Relaxed point defects in Ca2GaSe4 (P21/c)

Each is one defect in a periodic cell, named by the atoms that it adds and removes. Nearby atoms may have rearranged, and its site needn't be the most stable one. Unless it was free, the lattice is the bulk crystal's, which may come from another functional.

Ca in place of one Ga atom (Ca33Ga15Se64, charge -1), loosely relaxed in r2SCAN+rVV10:
112
Lattice="0 -11.8541 0 -12.449 0 0.0115 5.0983 0 -18.8845" pbc="T T T"
Se 0.151 -7.445 -18.459
Se 0.184 -1.52 -18.461
Se 3.493 -10.431 -18.364
Se 3.456 -4.507 -18.313
Ca 3.157 -7.479 -18.018
Ca 3.208 -1.527 -18.033
Ca 0.426 -10.437 -17.86
Ca 0.419 -4.502 -17.849
Ga -5.404 -6.945 -17.093
Ga -2.993 -9.83 -17.02
Ga -2.985 -3.912 -17.027
Ga -5.413 -1.006 -17.001
Se -3.069 -7.45 -16.853
Se -3.074 -1.533 -16.815
Se -5.281 -10.468 -16.571
Se -5.278 -4.551 -16.613
Se -7.343 -7.505 -15.907
Se -7.373 -1.572 -15.846
Se 1.852 -8.708 -15.438
Se -1.403 -4.499 -15.355
Se 1.82 -2.685 -15.369
Se 1.767 -0.285 -15.404
Ca -7.974 -10.426 -15.307
Se -1.431 -10.426 -15.341
Se 1.802 -6.309 -15.345
Ca -7.973 -4.525 -15.323
Ca -0.849 -7.52 -14.745
Ca -0.873 -1.554 -14.71
Ca -3.88 -10.434 -13.596
Ca -3.864 -4.523 -13.625
Se -3.315 -7.455 -13.068
Se -3.321 -1.524 -12.989
Ca 3.239 -1.518 -12.952
Se -6.56 -11.625 -12.915
Se -6.507 -9.226 -12.868
Ca 3.287 -7.486 -12.896
Se -6.533 -5.704 -12.918
Se -6.5 -3.305 -12.932
Se 2.611 -4.496 -12.462
Se 2.638 -10.475 -12.344
Se 0.558 -7.526 -11.798
Se 0.522 -1.578 -11.705
Se -1.679 -4.477 -11.551
Se -1.697 -10.414 -11.486
Ga -1.719 -6.866 -11.414
Ga 0.651 -3.977 -11.285
Ga -1.774 -0.937 -11.288
Ga 0.645 -9.888 -11.247
Ca -5.176 -7.469 -10.437
Ca -5.198 -1.527 -10.446
Ca -7.932 -4.53 -10.309
Ca -7.998 -10.356 -10.102
Se -8.335 -7.419 -10.043
Se -8.231 -1.552 -9.978
Se -4.982 -10.421 -9.769
Se -4.942 -4.459 -9.813
Se -2.257 -7.395 -9.214
Se -2.362 -1.463 -9.054
Se 0.921 -10.304 -8.872
Se 0.953 -4.412 -8.928
Ca 0.615 -1.437 -8.615
Ca 0.638 -7.365 -8.515
Ca -2.123 -4.446 -8.476
Ca -2.177 -10.275 -8.411
Ga -7.929 -1.969 -7.632
Ga -5.568 -10.955 -7.515
Ga -5.406 -5.036 -7.545
Se -5.144 -7.387 -7.449
Se -5.599 -1.496 -7.391
Ca -7.885 -7.404 -7.301
Se -7.77 -4.426 -7.123
Se -7.787 -10.252 -7.01
Se -9.909 -1.494 -6.495
Se -0.991 -6.085 -6.071
Se -1.068 -8.486 -6.01
Se -10.274 -7.389 -6.046
Se -0.792 -2.651 -5.964
Se -0.7 -0.25 -5.959
Ca -10.483 -10.409 -5.894
Ca -10.64 -4.413 -5.898
Se -3.999 -10.391 -5.825
Se -4.042 -4.292 -5.759
Ca -3.432 -1.4 -5.241
Ca -3.525 -7.23 -5.125
Ca -6.505 -10.342 -4.187
Ca -6.501 -4.275 -4.119
Ca 0.524 -7.361 -3.647
Se -9.15 -5.455 -3.557
Se -9.194 -9.278 -3.454
Se -6.018 -7.353 -3.487
Se -5.898 -1.419 -3.506
Ca 0.62 -1.433 -3.5
Se -9.139 -11.682 -3.383
Se -9.2 -3.056 -3.307
Se -0.025 -10.269 -3.008
Se -0.017 -4.386 -2.963
Se -2.076 -1.386 -2.262
Se -2.116 -7.314 -2.228
Se -4.311 -10.333 -2.023
Se -4.302 -4.413 -2.002
Ga -1.969 -10.838 -1.83
Ga -4.412 -7.958 -1.827
Ga -1.966 -4.917 -1.786
Ga -4.361 -2.031 -1.823
Ca -7.802 -7.378 -1.003
Ca -7.805 -1.437 -0.991
Ca -10.577 -10.332 -0.832
Ca -10.531 -4.376 -0.836
Se -10.819 -7.347 -0.566
Se -7.546 -10.354 -0.372
Se -7.518 -4.437 -0.379
Se -10.916 -1.424 -0.446

Ca in place of one Ga atom (Ca33Ga15Se64, charge -3), relaxed in r2SCAN+rVV10:
112
Lattice="0 -11.8541 0 -12.449 0 0.0115 5.0983 0 -18.8845" pbc="T T T"
Se 0.11 -7.432 -18.469
Se 0.105 -1.492 -18.472
Se 3.595 -10.416 -18.442
Se 3.611 -4.5 -18.399
Ca 3.046 -1.501 -17.855
Ca 0.503 -10.412 -17.779
Ca 3.054 -7.475 -17.831
Ca 0.574 -4.498 -17.665
Ga -3.027 -9.82 -17.059
Ga -5.401 -6.927 -17.08
Ga -3.023 -3.908 -17.065
Ga -5.424 -1.002 -17.057
Se -3.067 -7.44 -16.86
Se -3.089 -1.524 -16.848
Se -5.307 -10.469 -16.597
Se -5.314 -4.539 -16.606
Se -7.309 -7.521 -15.865
Se -7.353 -1.59 -15.882
Se 1.82 -11.82 -15.47
Se 1.859 -9.014 -15.461
Se 1.834 -6.116 -15.458
Se 1.854 -2.91 -15.487
Se -1.469 -10.415 -15.391
Se -1.455 -4.486 -15.395
Ca -8.007 -10.454 -15.327
Ca -8.123 -4.532 -15.35
Ca -0.679 -7.511 -14.864
Ca -0.687 -1.539 -14.886
Ca -3.856 -4.485 -13.671
Ca -3.861 -10.453 -13.648
Ca 3.152 -1.524 -13.191
Ca 3.222 -7.483 -13.08
Se -3.274 -7.445 -13.135
Se -3.232 -1.518 -13.077
Se -6.511 -5.642 -12.993
Se -6.536 -11.682 -12.893
Se -6.477 -9.282 -12.89
Se -6.485 -3.243 -12.87
Se 2.647 -4.491 -12.39
Se 2.663 -10.492 -12.281
Se 0.603 -7.514 -11.752
Se 0.574 -1.569 -11.658
Se -1.654 -4.481 -11.576
Se -1.677 -10.411 -11.509
Ga -1.698 -6.871 -11.475
Ga 0.679 -3.972 -11.262
Ga -1.735 -0.939 -11.349
Ga 0.668 -9.887 -11.231
Ca -5.163 -7.469 -10.493
Ca -5.187 -1.531 -10.476
Ca -7.865 -4.51 -10.336
Ca -7.933 -10.361 -10.141
Se -8.256 -7.422 -10.119
Se -8.222 -1.547 -9.964
Se -4.955 -10.425 -9.753
Se -4.91 -4.458 -9.793
Se -2.289 -7.394 -9.272
Se -2.362 -1.457 -9.107
Se 0.902 -4.414 -8.888
Se 0.869 -10.308 -8.843
Ca 0.599 -1.441 -8.603
Ca 0.571 -7.367 -8.544
Ca -2.136 -4.44 -8.52
Ca -2.194 -10.281 -8.442
Ga -7.93 -1.976 -7.642
Ga -5.585 -10.965 -7.508
Se -5.154 -7.399 -7.46
Ga -5.408 -5.047 -7.531
Ca -7.901 -7.398 -7.365
Se -5.589 -1.507 -7.384
Se -7.779 -4.442 -7.128
Se -7.798 -10.24 -7.028
Se -9.915 -1.502 -6.491
Se -10.305 -7.395 -6.142
Se -1.042 -6.099 -6.094
Se -1.11 -8.494 -6.032
Se -0.829 -2.653 -5.991
Se -0.733 -0.257 -5.974
Ca -10.501 -10.393 -5.903
Ca -10.649 -4.433 -5.884
Se -4.028 -10.4 -5.807
Se -4.078 -4.305 -5.719
Ca -3.456 -1.406 -5.21
Ca -3.548 -7.248 -5.106
Ca -6.522 -10.336 -4.157
Ca -6.507 -4.313 -4.045
Ca 0.517 -7.374 -3.68
Se -9.216 -9.242 -3.451
Se -6.023 -7.366 -3.479
Se -9.159 -5.521 -3.537
Se -5.929 -1.432 -3.492
Ca 0.599 -1.445 -3.516
Se -9.158 -11.644 -3.437
Se -9.227 -3.123 -3.378
Se -0.033 -10.279 -3.074
Se -0.028 -4.405 -3.034
Se -2.101 -1.385 -2.274
Se -2.125 -7.324 -2.244
Se -4.326 -10.343 -2.018
Ga -1.972 -10.837 -1.861
Se -4.31 -4.421 -1.938
Ga -4.415 -7.969 -1.809
Ga -1.966 -4.937 -1.81
Ga -4.381 -2.037 -1.801
Ca -7.837 -7.364 -0.988
Ca -7.835 -1.429 -0.995
Ca -10.661 -10.307 -0.819
Ca -10.643 -4.382 -0.806
Se -10.837 -7.343 -0.56
Se -10.881 -1.412 -0.521
Se -7.608 -10.342 -0.417
Se -7.602 -4.424 -0.427

Ca in place of one Se atom (Ca33Ga16Se63, charge +2), relaxed in r2SCAN+rVV10:
112
Lattice="0 -11.8541 0 -12.449 0 0.0115 5.0983 0 -18.8845" pbc="T T T"
Se 0.224 -7.505 -18.585
Se 3.521 -4.519 -18.566
Ca 3.268 -7.475 -18.462
Se -0.05 -1.645 -18.547
Se 3.26 -10.437 -18.23
Ca 2.974 -1.584 -18.073
Ca 0.24 -10.562 -17.99
Ga -4.598 -6.29 -17.881
Ca 0.511 -4.568 -17.844
Ga -5.519 -1.019 -17.082
Ga -3.046 -9.984 -16.951
Se -3.178 -1.528 -16.803
Se -3.058 -7.599 -16.671
Ga -3.118 -3.884 -16.734
Se -5.39 -10.438 -16.504
Se -5.422 -4.717 -16.253
Se -7.478 -1.704 -16.062
Se 3.749 -7.533 -15.653
Se 1.744 -6.188 -15.499
Se 1.764 -2.878 -15.522
Se 1.704 -0.482 -15.379
Se -1.372 -10.406 -15.324
Se -1.43 -4.534 -15.238
Ca -8.097 -10.82 -15.102
Ca -8.171 -4.386 -14.953
Ca -5.584 -7.42 -14.873
Ca -0.888 -7.48 -14.615
Ca -0.875 -1.616 -14.631
Ca -4.074 -10.63 -13.349
Ca -4.066 -4.397 -13.175
Se -6.639 -9.218 -12.991
Se -3.329 -7.478 -12.967
Se -3.293 -1.564 -12.937
Se -6.65 -0.323 -12.863
Se -6.647 -5.782 -12.812
Se -6.624 -2.844 -12.813
Ca 3.122 -1.59 -12.832
Se 2.504 -10.348 -12.677
Ca 3.369 -7.452 -12.732
Se 2.574 -4.543 -12.353
Se 0.454 -7.505 -11.847
Se 0.471 -1.572 -11.704
Se -1.743 -10.407 -11.478
Ga 0.589 -9.896 -11.385
Se -1.696 -4.469 -11.424
Ga -1.782 -6.835 -11.233
Ga 0.632 -3.947 -11.197
Ga -1.795 -0.93 -11.215
Ca -5.357 -7.468 -10.608
Ca -8.014 -10.469 -10.44
Ca -5.272 -1.523 -10.433
Ca -7.888 -4.441 -10.312
Se -4.988 -10.395 -9.937
Se -8.368 -7.462 -9.913
Se -4.912 -4.461 -9.848
Se -8.467 -1.523 -9.83
Se 1.099 -10.31 -9.078
Se -2.304 -7.393 -9.028
Se -2.317 -1.445 -8.989
Se 0.949 -4.364 -8.846
Ca 0.779 -7.352 -8.684
Ca 0.796 -1.397 -8.586
Ca -2.039 -10.319 -8.45
Ca -2.069 -4.389 -8.381
Ga -5.498 -10.923 -7.685
Ga -7.908 -7.897 -7.599
Ga -5.483 -4.994 -7.603
Se -5.569 -7.381 -7.506
Ga -7.929 -1.953 -7.529
Se -5.587 -1.451 -7.432
Se -7.779 -10.287 -7.22
Se -7.782 -4.358 -7.14
Se -9.86 -7.352 -6.43
Se -9.837 -1.412 -6.27
Ca -10.519 -10.275 -6.117
Se -0.718 -8.656 -6.077
Se -0.666 -0.043 -6.091
Se -3.981 -10.323 -5.966
Se -0.684 -6.248 -5.992
Ca -10.523 -4.42 -5.889
Se -3.949 -4.403 -5.885
Se -0.761 -2.444 -5.895
Ca -3.402 -7.38 -5.433
Ca -3.448 -1.357 -5.314
Ca -6.49 -10.308 -4.342
Ca -6.54 -4.41 -4.277
Se -9.199 -11.305 -3.678
Se -5.902 -7.42 -3.682
Ca 0.623 -7.392 -3.615
Se -6.021 -1.441 -3.635
Ca 0.588 -1.224 -3.58
Se -9.225 -3.313 -3.375
Se -9.19 -5.718 -3.312
Se -0.251 -4.31 -3.265
Se -9.317 -8.963 -3.101
Se -0.128 -10.243 -2.836
Se -2.147 -7.29 -2.532
Se -2.18 -1.421 -2.261
Se -4.391 -10.411 -2.11
Ga -4.363 -8.039 -1.98
Ga -2.159 -4.908 -2.005
Se -4.532 -4.441 -2.024
Ga -4.499 -2.043 -1.922
Ga -2.069 -10.896 -1.729
Ca -7.532 -7.517 -1.198
Ca -7.913 -1.455 -1.106
Ca -11.096 -4.235 -0.961
Ca -10.637 -10.223 -0.746
Se -10.867 -1.322 -0.589
Se -7.64 -10.427 -0.328
Se -11.317 -7.293 -0.349
Se -8.123 -4.7 -0.14

Ca in place of one Se atom (Ca33Ga16Se63, charge +4), relaxed in r2SCAN+rVV10:
112
Lattice="0 -11.8541 0 -12.449 0 0.0115 5.0983 0 -18.8845" pbc="T T T"
Se 0.256 -7.512 -18.573
Ca 3.326 -7.505 -18.507
Se 3.571 -4.545 -18.516
Se -0.02 -1.64 -18.527
Se 3.305 -10.447 -18.259
Ca 3.086 -1.595 -18.062
Ca 0.274 -10.565 -18.024
Ga -4.522 -6.266 -17.931
Ca 0.528 -4.571 -17.855
Ga -3.009 -9.943 -16.974
Ga -5.516 -0.973 -16.952
Ga -3.087 -3.856 -16.76
Se -3.168 -1.499 -16.761
Se -2.977 -7.564 -16.709
Se -5.355 -10.358 -16.458
Se -5.385 -4.757 -16.261
Se -7.456 -1.635 -15.834
Se 3.778 -7.581 -15.67
Se 1.756 -6.27 -15.461
Se 1.74 -2.859 -15.521
Se 1.658 -0.475 -15.397
Ca -8.3 -10.681 -15.321
Se -1.355 -10.402 -15.327
Ca -8.25 -4.468 -15.287
Se -1.417 -4.533 -15.237
Ca -5.508 -7.498 -15.047
Ca -0.88 -7.508 -14.6
Ca -0.909 -1.61 -14.622
Ca -3.856 -10.561 -13.457
Ca -3.846 -4.491 -13.315
Se -6.628 -11.554 -13.095
Se -6.571 -3.479 -13.079
Se -3.35 -7.497 -12.984
Se -6.615 -9.164 -12.905
Se -3.399 -1.566 -12.934
Ca 3.166 -1.582 -12.92
Se -6.652 -5.864 -12.802
Se 2.506 -10.339 -12.675
Ca 3.179 -7.409 -12.728
Se 2.593 -4.512 -12.387
Se 0.401 -7.521 -11.804
Se 0.451 -1.585 -11.748
Se -1.745 -10.431 -11.436
Ga 0.588 -9.917 -11.363
Se -1.705 -4.472 -11.384
Ga -1.824 -6.839 -11.218
Ga 0.639 -3.958 -11.221
Ga -1.83 -0.965 -11.237
Ca -5.265 -7.467 -10.366
Ca -5.256 -1.526 -10.409
Ca -8.256 -10.433 -10.187
Ca -8.089 -4.51 -10.119
Se -8.294 -1.543 -10.001
Se -5.1 -10.403 -9.917
Se -8.385 -7.47 -9.885
Se -5.027 -4.465 -9.861
Se 1.173 -10.326 -9.077
Se -2.386 -7.405 -9.028
Se -2.373 -1.468 -9.012
Se 1.002 -4.375 -8.883
Ca 0.745 -7.373 -8.632
Ca 0.678 -1.397 -8.609
Ca -2.111 -10.338 -8.409
Ca -2.084 -4.399 -8.349
Ga -5.546 -10.911 -7.651
Ga -5.512 -4.959 -7.589
Ga -7.939 -1.931 -7.609
Ga -7.944 -7.874 -7.531
Se -5.617 -7.35 -7.407
Se -5.613 -1.437 -7.42
Se -7.821 -10.266 -7.122
Se -7.803 -4.319 -7.104
Se -9.894 -7.3 -6.384
Se -9.882 -1.392 -6.434
Se -0.733 -8.647 -6.096
Se -0.696 -0.064 -6.084
Ca -10.521 -10.293 -5.955
Se -4.005 -10.317 -5.957
Se -0.717 -6.24 -6.006
Se -3.955 -4.388 -5.889
Ca -10.545 -4.341 -5.892
Se -0.778 -2.467 -5.918
Ca -3.415 -7.373 -5.4
Ca -3.462 -1.361 -5.298
Ca -6.505 -10.334 -4.287
Ca -6.518 -4.365 -4.257
Se -5.902 -7.407 -3.653
Ca 0.663 -7.369 -3.642
Se -5.991 -1.45 -3.609
Ca 0.551 -1.275 -3.569
Se -9.171 -11.511 -3.488
Se -9.165 -5.592 -3.374
Se -9.218 -9.115 -3.329
Se -9.265 -3.191 -3.31
Se -0.229 -4.315 -3.236
Se -0.084 -10.239 -2.863
Se -2.122 -7.294 -2.527
Se -2.154 -1.431 -2.236
Se -4.356 -10.407 -2.115
Ga -4.35 -8.032 -1.964
Ga -2.134 -4.917 -1.993
Se -4.489 -4.442 -1.998
Ga -4.481 -2.041 -1.896
Ga -2.039 -10.904 -1.776
Ca -7.551 -7.515 -1.242
Ca -7.922 -1.434 -1.067
Ca -11.066 -4.213 -0.946
Ca -10.589 -10.272 -0.785
Se -11.201 -7.32 -0.408
Se -10.979 -1.323 -0.419
Se -7.62 -10.401 -0.344
Se -8.064 -4.656 -0.159

Ca in place of one Se atom (Ca33Ga16Se63, charge -2), relaxed in r2SCAN+rVV10:
112
Lattice="0 -11.8541 0 -12.449 0 0.0115 5.0983 0 -18.8845" pbc="T T T"
Se 3.701 -4.537 -18.456
Se 0.11 -1.493 -18.458
Se 3.648 -10.373 -18.356
Se 0.116 -7.415 -18.392
Ca 3.056 -1.555 -17.955
Ca 3.055 -7.402 -17.778
Ca 0.488 -4.466 -17.774
Ca 0.649 -10.429 -17.582
Ga -6.097 -7.189 -17.464
Ga -5.424 -0.979 -17.082
Ga -2.996 -9.781 -17.043
Ga -3.104 -3.963 -16.981
Se -3.326 -7.437 -16.897
Se -3.122 -1.554 -16.784
Se -5.315 -10.432 -16.56
Se -5.35 -4.712 -16.505
Se -7.388 -1.561 -16.008
Se 2.101 -8.822 -15.462
Se 2.014 -5.803 -15.481
Se 1.869 -3.078 -15.495
Se -1.444 -10.387 -15.365
Se 1.807 -0.294 -15.442
Se -1.488 -4.513 -15.338
Ca -8.131 -10.696 -15.133
Ca -0.573 -7.446 -15.066
Ca -7.919 -4.238 -15.145
Ca -0.726 -1.595 -14.859
Ca -5.353 -7.417 -14.761
Ca -3.975 -10.649 -13.564
Ca -3.973 -4.319 -13.495
Se -3.103 -7.476 -13.107
Se -6.602 -9.173 -13
Ca 3.21 -7.464 -13.042
Ca 3.105 -1.575 -12.994
Se -3.175 -1.542 -13.038
Se -6.657 -5.782 -12.94
Se -6.56 -0.268 -12.862
Se -6.544 -2.808 -12.845
Se 2.564 -10.478 -12.337
Se 2.553 -4.517 -12.289
Se 0.561 -7.495 -11.631
Se 0.532 -1.559 -11.581
Se -1.733 -10.398 -11.493
Se -1.718 -4.471 -11.474
Ga -1.714 -6.838 -11.29
Ga -1.755 -0.916 -11.27
Ga 0.613 -9.889 -11.209
Ga 0.614 -3.945 -11.144
Ca -5.292 -7.47 -10.673
Ca -7.816 -10.45 -10.44
Ca -7.818 -4.44 -10.407
Ca -5.236 -1.527 -10.433
Se -8.233 -7.441 -10.006
Se -8.285 -1.521 -9.932
Se -4.931 -10.391 -9.81
Se -4.935 -4.494 -9.824
Se -2.453 -7.378 -9.11
Se -2.436 -1.451 -9.055
Se 0.797 -10.315 -8.844
Se 0.775 -4.397 -8.785
Ca 0.527 -7.366 -8.552
Ca 0.531 -1.422 -8.55
Ca -2.201 -10.307 -8.439
Ca -2.208 -4.403 -8.423
Ga -7.989 -7.898 -7.672
Ga -5.614 -10.9 -7.574
Ga -5.595 -5.01 -7.591
Ga -7.998 -1.959 -7.619
Se -5.651 -7.379 -7.371
Se -7.918 -10.293 -7.295
Se -5.657 -1.426 -7.345
Se -7.875 -4.348 -7.192
Se -9.948 -7.335 -6.467
Se -9.979 -1.432 -6.46
Ca -10.562 -10.353 -5.959
Se -0.904 -8.586 -5.996
Se -0.853 -6.186 -5.98
Se -0.823 -0.181 -5.993
Ca -10.574 -4.372 -5.906
Se -4.057 -4.396 -5.877
Se -0.879 -2.579 -5.904
Se -4.105 -10.312 -5.832
Ca -3.526 -7.343 -5.211
Ca -3.5 -1.379 -5.239
Ca -6.469 -4.333 -4.13
Ca -6.458 -10.323 -3.997
Se -9.168 -9.197 -3.609
Ca 0.591 -7.387 -3.649
Se -9.089 -5.521 -3.584
Ca 0.622 -1.409 -3.558
Se -9.124 -11.589 -3.483
Se -5.902 -1.431 -3.485
Se -5.947 -7.368 -3.435
Se -9.174 -3.132 -3.408
Se 0.004 -4.371 -3.097
Se -0.001 -10.303 -3.034
Se -2.105 -7.327 -2.279
Se -2.065 -1.366 -2.217
Se -4.275 -4.405 -1.997
Se -4.278 -10.338 -1.898
Ga -1.921 -4.941 -1.86
Ga -1.916 -10.818 -1.771
Ga -4.369 -7.96 -1.753
Ga -4.348 -2.024 -1.794
Ca -7.784 -7.325 -0.954
Ca -10.553 -10.316 -0.883
Se -10.753 -7.323 -0.919
Ca -7.788 -1.431 -0.949
Ca -10.63 -4.35 -0.835
Se -10.798 -1.392 -0.557
Se -7.591 -10.33 -0.417
Se -7.614 -4.406 -0.357

Ca in place of one Se atom (Ca33Ga16Se63, charge -4), relaxed in r2SCAN+rVV10:
112
Lattice="0 -11.8541 0 -12.449 0 0.0115 5.0983 0 -18.8845" pbc="T T T"
Se 0.127 -1.499 -18.481
Se 0.081 -7.412 -18.445
Se 3.541 -4.49 -18.422
Se 3.537 -10.404 -18.338
Ca 3.052 -1.537 -17.928
Ca 2.989 -7.407 -17.846
Ca 0.492 -4.474 -17.83
Ca 0.561 -10.428 -17.624
Ga -5.477 -6.772 -17.334
Ga -5.405 -1.017 -17.055
Ga -3.023 -9.798 -16.96
Ga -3.013 -3.894 -16.978
Se -5.358 -4.446 -16.755
Se -3.051 -1.504 -16.781
Se -3.195 -7.408 -16.645
Se -5.306 -10.474 -16.498
Se -7.293 -7.47 -15.982
Se -7.386 -1.576 -15.938
Se 1.958 -8.839 -15.468
Se 1.891 -5.792 -15.47
Se 1.839 -3.1 -15.474
Se 1.791 -0.276 -15.447
Ca -8.137 -10.549 -15.19
Se -1.508 -10.308 -15.216
Se -1.6 -4.541 -15.19
Ca -7.915 -4.446 -15.169
Ca -0.461 -7.424 -14.91
Ca -0.684 -1.639 -14.769
Ca -4.989 -7.57 -14.335
Ca -4.032 -10.95 -13.669
Ca -3.93 -4.267 -13.24
Ca 3.209 -7.467 -13.081
Ca 3.165 -1.587 -13.088
Se -3.129 -1.621 -12.985
Se -6.399 -5.811 -12.757
Se -6.517 -2.847 -12.781
Se -6.532 -0.333 -12.767
Se -6.329 -9.273 -12.72
Se 2.672 -10.469 -12.377
Se 2.649 -4.552 -12.29
Se 0.358 -7.509 -11.922
Ga -2.227 -7.059 -11.767
Se 0.559 -1.609 -11.686
Se -1.773 -10.429 -11.546
Se -1.679 -4.586 -11.452
Ga 0.608 -9.861 -11.378
Ga 0.632 -4.018 -11.198
Ga -1.705 -0.936 -11.244
Ca -5.279 -7.493 -10.386
Ca -7.833 -10.468 -10.325
Ca -7.784 -4.45 -10.336
Ca -5.219 -1.526 -10.328
Se -8.273 -7.46 -10.001
Se -8.286 -1.54 -9.878
Se -4.925 -10.43 -9.683
Se -4.9 -4.461 -9.723
Se -2.422 -7.417 -9.238
Se 0.874 -10.271 -9.016
Se -2.355 -1.477 -9.042
Ca 0.527 -7.333 -8.793
Se 0.88 -4.36 -8.828
Ca 0.644 -1.383 -8.615
Ca -2.125 -4.484 -8.458
Ca -2.133 -10.28 -8.445
Ga -8.025 -7.877 -7.643
Ga -7.977 -1.953 -7.553
Ga -5.571 -10.917 -7.457
Ga -5.541 -4.981 -7.487
Se -5.675 -7.362 -7.333
Se -5.628 -1.444 -7.273
Se -7.885 -10.27 -7.188
Se -7.845 -4.352 -7.147
Se -10.051 -7.328 -6.613
Se -9.964 -1.382 -6.464
Se -0.801 -6.2 -6.053
Se -0.718 -0.122 -6.088
Se -0.845 -8.604 -6.022
Se -0.792 -2.519 -5.869
Se -4.002 -4.4 -5.797
Ca -10.458 -10.292 -5.705
Se -4.06 -10.314 -5.747
Ca -10.456 -4.371 -5.703
Ca -3.436 -7.354 -5.239
Ca -3.405 -1.362 -5.182
Ca -6.575 -10.277 -3.996
Ca -6.597 -4.345 -4.049
Ca 0.72 -7.337 -3.635
Se -9.122 -8.801 -3.455
Se -5.817 -7.354 -3.497
Se -9.091 -5.876 -3.477
Se -5.834 -1.423 -3.504
Ca 0.798 -1.371 -3.541
Se -9.088 -11.697 -3.401
Se -9.122 -2.928 -3.401
Se -0.008 -4.366 -3.105
Se 0.007 -10.269 -3.008
Se -2.025 -7.326 -2.231
Se -2.012 -1.369 -2.248
Se -4.272 -4.404 -2.037
Se -4.282 -10.335 -1.925
Ga -1.918 -10.834 -1.771
Ga -4.31 -7.958 -1.777
Ga -1.92 -4.93 -1.843
Ga -4.302 -2.026 -1.811
Ca -7.778 -7.322 -1.18
Ca -10.349 -10.315 -1.066
Ca -10.354 -4.356 -1.13
Ca -7.803 -1.402 -1.11
Se -10.759 -7.354 -0.673
Se -10.775 -1.381 -0.51
Se -7.494 -10.273 -0.295
Se -7.468 -4.415 -0.32

Ca in place of one Se atom (Ca33Ga16Se63, charge +3, atomic moments summing to 0.6 μB), relaxed in r2SCAN+rVV10:
112
Lattice="0 -11.8541 0 -12.449 0 0.0115 5.0983 0 -18.8845" pbc="T T T"
Se 0.236 -7.5 -18.579
Ca 3.304 -7.488 -18.48
Se 3.548 -4.532 -18.538
Se -0.038 -1.633 -18.549
Se 3.288 -10.435 -18.244
Ca 3.018 -1.584 -18.081
Ca 0.256 -10.552 -18.006
Ga -4.555 -6.268 -17.901
Ca 0.527 -4.564 -17.85
Ga -3.038 -9.95 -16.96
Ga -5.53 -1.002 -17.017
Se -3.182 -1.501 -16.783
Se -3.024 -7.571 -16.674
Ga -3.108 -3.857 -16.745
Se -5.38 -10.394 -16.476
Se -5.415 -4.726 -16.26
Se -7.492 -1.673 -15.981
Se 3.767 -7.569 -15.657
Se 1.757 -6.234 -15.483
Se 1.746 -2.862 -15.526
Se 1.68 -0.472 -15.392
Se -1.376 -10.397 -15.323
Ca -8.199 -10.752 -15.221
Se -1.435 -4.527 -15.234
Ca -8.219 -4.427 -15.093
Ca -5.549 -7.465 -14.978
Ca -0.887 -7.485 -14.6
Ca -0.889 -1.607 -14.629
Ca -3.96 -10.594 -13.408
Ca -3.952 -4.441 -13.262
Se -3.35 -7.487 -12.971
Se -6.647 -0.004 -12.954
Se -6.632 -9.19 -12.941
Se -6.591 -3.153 -12.913
Se -3.331 -1.564 -12.943
Ca 3.2 -1.584 -12.872
Se -6.643 -5.818 -12.825
Se 2.507 -10.344 -12.678
Ca 3.265 -7.432 -12.72
Se 2.593 -4.529 -12.373
Se 0.426 -7.516 -11.825
Se 0.478 -1.581 -11.748
Se -1.744 -10.423 -11.451
Ga 0.589 -9.912 -11.374
Se -1.701 -4.471 -11.412
Ga -1.803 -6.836 -11.224
Ga 0.638 -3.95 -11.22
Ga -1.8 -0.957 -11.23
Ca -5.3 -7.468 -10.468
Ca -5.333 -1.525 -10.503
Ca -8.172 -10.442 -10.278
Ca -7.998 -4.483 -10.193
Se -5.063 -10.403 -9.922
Se -8.372 -7.464 -9.891
Se -4.975 -4.463 -9.851
Se -8.419 -1.536 -9.895
Se 1.164 -10.313 -9.081
Se -2.354 -7.405 -9.031
Se -2.327 -1.462 -9.005
Se 0.977 -4.376 -8.877
Ca 0.757 -7.367 -8.655
Ca 0.762 -1.395 -8.617
Ca -2.067 -10.341 -8.424
Ca -2.076 -4.391 -8.372
Ga -5.517 -10.923 -7.66
Ga -7.928 -7.885 -7.55
Ga -5.49 -4.98 -7.592
Ga -7.93 -1.941 -7.553
Se -5.592 -1.452 -7.463
Se -5.593 -7.37 -7.448
Se -7.801 -10.277 -7.151
Se -7.788 -4.341 -7.113
Se -9.884 -7.317 -6.406
Se -9.865 -1.408 -6.349
Se -0.72 -8.656 -6.088
Se -0.669 -0.06 -6.088
Ca -10.506 -10.284 -5.98
Se -3.99 -10.328 -5.951
Se -0.7 -6.25 -6
Ca -10.538 -4.373 -5.898
Se -3.946 -4.402 -5.884
Se -0.765 -2.46 -5.906
Ca -3.402 -7.384 -5.413
Ca -3.454 -1.369 -5.329
Ca -6.505 -10.321 -4.306
Ca -6.526 -4.39 -4.266
Se -5.895 -7.412 -3.668
Ca 0.648 -7.377 -3.627
Se -5.998 -1.449 -3.639
Ca 0.561 -1.263 -3.568
Se -9.173 -11.464 -3.529
Se -9.241 -3.254 -3.355
Se -9.236 -9.073 -3.292
Se -9.18 -5.656 -3.333
Se -0.236 -4.316 -3.247
Se -0.102 -10.239 -2.855
Se -2.129 -7.295 -2.524
Se -2.164 -1.419 -2.251
Se -4.374 -10.406 -2.111
Ga -4.353 -8.033 -1.969
Ga -2.14 -4.916 -1.994
Se -4.503 -4.438 -2.01
Ga -4.488 -2.038 -1.921
Ga -2.052 -10.894 -1.751
Ca -7.559 -7.503 -1.239
Ca -7.927 -1.427 -1.096
Ca -11.091 -4.222 -0.945
Ca -10.613 -10.255 -0.776
Se -10.922 -1.324 -0.505
Se -11.239 -7.314 -0.38
Se -7.645 -10.394 -0.337
Se -8.104 -4.666 -0.147
